Relaxed crystal structures

Sb3Se2 (R-3m), relaxed in r2SCAN+rVV10:
{"group": "R-3m", "cell": {"a": 4.086, "c": 28.74}, "sites": [["Sb", "3a", 0, 0, 0], ["Sb", "6c", 0, 0, 0.1949], ["Se", "6c", 0, 0, 0.3903]]}

In3Se (R-3m), relaxed in r2SCAN+rVV10:
{"group": "R-3m", "cell": {"a": 3.943, "c": 23.281}, "sites": [["In", "3a", 0, 0, 0], ["In", "6c", 0, 0, 0.2441], ["Se", "3b", 0, 0, 0.5]]}
